Relaxed surfaces of MgPt7Ge2 (I4/mmm)

Miller indices refer to the conventional cell with roughly a = 4.0 Å, c = 20.2 Å. A slab's termination, or an adsorbate's site, needn't be the most stable one. Unless it was free, the lattice is the bulk crystal's, which may come from another functional.

A (001) slab (8 Ge, 4 Mg and 28 Pt atoms), relaxed in r2SCAN with the first 24 atoms held:
40
Lattice="5.6688 0 0 0 5.6688 0 0 0 34.2799" pbc="T T F"
Pt 1.417 1.417 11.721
Pt 4.252 1.417 11.721
Pt 1.417 4.252 11.721
Pt 4.252 4.252 11.721
Mg 0 0 13.689
Pt 2.834 0 13.689
Pt 0 2.834 13.689
Mg 2.834 2.834 13.689
Pt 1.417 1.417 15.656
Pt 4.252 1.417 15.656
Pt 1.417 4.252 15.656
Pt 4.252 4.252 15.656
Ge 2.834 0 17.14
Ge 0 2.834 17.14
Pt 1.417 1.417 18.679
Pt 4.252 1.417 18.679
Pt 1.417 4.252 18.679
Pt 4.252 4.252 18.679
Ge 0 0 20.217
Ge 2.834 2.834 20.217
Pt 1.417 1.417 21.701
Pt 4.252 1.417 21.701
Pt 1.417 4.252 21.701
Pt 4.252 4.252 21.701
Ge 0 0 7.337
Pt 1.453 1.453 8.67
Pt 4.216 1.453 8.67
Pt 1.453 4.216 8.67
Pt 4.216 4.216 8.67
Ge 2.834 0 10.162
Ge 0 2.834 10.162
Pt 0 0 23.649
Mg 2.834 0 23.679
Mg 0 2.834 23.679
Pt 2.834 2.834 23.71
Pt 1.338 1.338 25.623
Pt 4.331 1.338 25.623
Pt 1.338 4.331 25.623
Pt 4.331 4.331 25.623
Ge 2.834 2.834 26.768

A (001) slab (4 Ge, 2 Mg and 14 Pt atoms), relaxed in r2SCAN with the first 10 atoms held:
20
Lattice="4.0085 0 0 0 4.0085 0 0 0 32.7959" pbc="T T F"
Pt 2.004 0 11.721
Pt 0 2.004 11.721
Mg 0 0 13.689
Pt 2.004 2.004 13.689
Pt 2.004 0 15.656
Pt 0 2.004 15.656
Ge 2.004 2.004 17.14
Pt 2.004 0 18.679
Pt 0 2.004 18.679
Ge 0 0 20.217
Ge 0 0 7.137
Pt 2.004 0 8.637
Pt 0 2.004 8.637
Ge 2.004 2.004 10.204
Pt 2.004 0 21.714
Pt 0 2.004 21.714
Pt 0 0 23.685
Mg 2.004 2.004 23.673
Pt 2.004 0 25.527
Pt 0 2.004 25.527

A (118) slab (12 Ge, 6 Mg and 42 Pt atoms), relaxed in r2SCAN:
60
Lattice="5.6688 0 0 2.8344 15.1044 0 0 0 25.5567" pbc="T T F"
Ge 5.654 13.254 7.427
Pt 4.345 0.037 7.755
Pt 1.329 0.058 7.765
Mg 2.833 2.313 8.167
Pt 5.653 2.334 8.227
Pt 5.49 10.96 8.237
Ge 2.782 6.691 8.626
Pt 1.414 4.616 8.682
Pt 4.217 4.628 8.696
Pt 4.259 8.661 8.931
Pt 7.094 8.819 8.923
Ge 2.959 10.778 9.025
Pt 7.143 12.811 9.41
Pt 4.224 12.97 9.537
Pt 2.864 0.147 10.105
Mg 5.663 0.21 10.133
Pt 1.426 2.52 10.636
Pt 4.241 2.527 10.64
Ge 5.668 4.588 10.691
Pt 4.228 6.634 10.801
Pt 1.411 6.665 10.788
Ge 5.662 8.767 10.966
Pt 7.11 10.818 11.251
Pt 4.235 10.85 11.277
Pt 2.798 13.215 11.874
Mg 5.682 13.168 11.899
Pt 1.422 0.434 12.521
Pt 4.256 0.45 12.523
Ge 2.835 2.495 12.686
Pt 1.411 4.575 12.771
Pt 4.258 4.57 12.786
Ge 2.834 6.649 12.871
Pt 4.246 8.71 13.035
Pt 7.082 8.694 13.034
Pt 5.705 11.034 13.683
Mg 2.821 11.081 13.658
Pt 4.268 13.398 14.279
Pt 7.062 13.43 14.306
Ge 5.675 0.378 14.591
Pt 1.441 2.51 14.755
Pt 4.258 2.48 14.768
Ge 5.67 4.556 14.865
Pt 1.427 6.617 14.917
Pt 4.243 6.624 14.921
Mg 5.675 8.935 15.423
Pt 2.804 8.998 15.452
Pt 4.28 11.279 16.019
Pt 7.029 11.438 16.146
Ge 5.544 13.471 16.532
Pt 4.244 0.325 16.634
Pt 1.409 0.483 16.625
Ge 2.887 2.453 16.93
Pt 1.452 4.517 16.861
Pt 4.255 4.528 16.875
Pt 5.684 6.811 17.33
Pt 3.014 13.288 17.319
Mg 2.836 6.832 17.39
Pt 4.339 9.086 17.792
Pt 6.993 9.108 17.801
Ge 2.85 10.994 18.129

A (116) slab (10 Ge, 5 Mg and 35 Pt atoms), relaxed in r2SCAN:
50
Lattice="5.6688 0 0 0 13.1112 0 0 0 23.3443" pbc="T T F"
Ge 2.834 12.566 7.167
Pt 1.355 1.548 7.317
Pt 4.314 1.548 7.317
Ge 2.834 8.381 7.276
Mg 2.834 3.892 7.424
Pt 1.461 10.484 7.379
Pt 4.208 10.484 7.379
Pt 0 3.901 7.472
Pt 1.442 6.271 7.618
Pt 4.227 6.271 7.618
Ge 0 10.705 9.326
Pt 1.424 12.77 9.299
Pt 4.245 12.77 9.299
Pt 1.421 8.581 9.432
Pt 4.248 8.581 9.432
Mg 0 2.084 9.628
Pt 2.834 2.075 9.608
Ge 0 6.532 9.591
Pt 1.421 4.479 9.839
Pt 4.248 4.479 9.839
Pt 1.412 10.942 11.385
Pt 4.257 10.942 11.385
Ge 2.834 8.875 11.475
Pt 0 0.244 11.672
Mg 2.834 0.244 11.672
Pt 1.409 6.799 11.672
Pt 4.26 6.799 11.672
Ge 2.834 4.723 11.87
Pt 1.412 2.656 11.96
Pt 4.257 2.656 11.96
Pt 1.421 9.119 13.505
Pt 4.248 9.119 13.505
Mg 0 11.514 13.716
Pt 2.834 11.523 13.736
Ge 0 7.067 13.753
Pt 1.421 5.017 13.912
Pt 4.248 5.017 13.912
Pt 1.424 0.828 14.046
Pt 4.245 0.828 14.046
Ge 0 2.893 14.018
Pt 1.442 7.328 15.726
Pt 4.227 7.328 15.726
Pt 0 9.697 15.873
Mg 2.834 9.707 15.92
Pt 1.461 3.115 15.965
Pt 4.208 3.115 15.965
Pt 1.355 12.05 16.028
Pt 4.314 12.05 16.028
Ge 2.834 5.217 16.069
Ge 2.834 1.033 16.177

A (114) slab (20 Ge, 10 Mg and 70 Pt atoms), relaxed in r2SCAN:
100
Lattice="11.3377 0 0 2.8344 11.4776 0 0 0 26.6428" pbc="T T F"
Pt 11.372 3.434 7.428
Ge 8.626 2.967 7.614
Ge 2.617 2.882 7.677
Pt 8.85 5.422 8.124
Pt 1.319 0.896 8.216
Pt 4.177 0.999 8.231
Pt 7.116 1.043 8.208
Pt 9.949 0.977 8.221
Pt 2.798 9.991 8.434
Mg 5.688 10.023 8.402
Mg 11.333 10.118 8.362
Pt 8.479 10.084 8.469
Ge 11.335 5.691 8.732
Pt 7.238 7.621 8.674
Pt 4.16 7.73 8.745
Pt 12.782 7.711 8.731
Pt 9.899 7.82 8.696
Ge 5.632 5.75 9.017
Pt 4.208 3.733 9.427
Pt 7.056 3.741 9.489
Pt 1.389 3.671 9.723
Pt 9.936 3.568 9.766
Ge 5.65 1.714 10.036
Ge 11.348 1.537 10.216
Pt 4.266 11.007 10.647
Pt 12.756 10.998 10.637
Pt 9.896 11.096 10.639
Pt 7.102 11.101 10.664
Mg 2.825 8.635 10.934
Pt 5.719 8.642 10.862
Pt 11.305 8.641 10.893
Mg 8.507 8.664 10.905
Pt 4.268 6.241 11.102
Pt 7.082 6.214 11.105
Pt 9.965 6.181 11.051
Pt 12.709 6.223 11.08
Ge 8.467 4.248 11.614
Ge 2.876 4.28 11.569
Pt 7.063 2.235 12.04
Pt 1.441 2.247 12.147
Pt 4.257 2.249 12.056
Pt 9.915 2.225 12.144
Ge 8.505 0.193 12.534
Ge 2.829 0.215 12.578
Pt 4.266 9.664 13.071
Pt 7.085 9.691 13.08
Pt 9.921 9.676 13.087
Pt 12.743 9.655 13.089
Pt 2.824 7.268 13.338
Mg 5.669 7.278 13.321
Pt 8.514 7.287 13.305
Mg 11.338 7.278 13.321
Pt 1.416 4.88 13.556
Pt 4.252 4.864 13.563
Pt 7.071 4.891 13.572
Pt 9.932 4.901 13.554
Ge 5.674 2.863 14.064
Ge 11.336 2.885 14.109
Pt 7.063 0.831 14.496
Pt 9.926 0.853 14.499
Pt 1.44 0.843 14.603
Pt 4.246 0.829 14.587
Ge 2.871 10.308 15.029
Ge 8.462 10.276 15.074
Pt 4.256 8.342 15.538
Pt 7.07 8.315 15.541
Pt 9.966 8.333 15.563
Pt 12.71 8.375 15.592
Mg 2.831 5.891 15.737
Mg 8.512 5.921 15.709
Pt 5.619 5.914 15.781
Pt 11.371 5.914 15.75
Pt 1.442 3.459 16.004
Pt 4.235 3.454 15.979
Pt 7.072 3.549 15.996
Pt 9.919 3.558 16.005
Ge 8.493 1.541 16.426
Ge 2.853 1.364 16.607
Pt 9.949 10.885 16.92
Pt 12.74 10.988 16.877
Pt 4.282 10.815 17.154
Pt 7.129 10.822 17.216
Ge 5.706 8.806 17.626
Pt 12.777 6.735 17.947
Pt 7.177 6.826 17.898
Pt 9.894 6.845 17.912
Ge 11.34 8.865 17.911
Pt 4.099 6.934 17.969
Pt 2.859 4.472 18.173
Mg 5.65 4.532 18.24
Pt 8.54 4.565 18.209
Mg 11.342 4.438 18.281
Pt 1.387 2.035 18.435
Pt 4.326 2.079 18.412
Pt 9.892 2.101 18.422
Pt 7.184 2.182 18.427
Pt 2.488 9.134 18.519
Ge 11.215 0.111 19.029
Ge 5.887 0.196 18.966
Pt 11.303 11.122 19.214
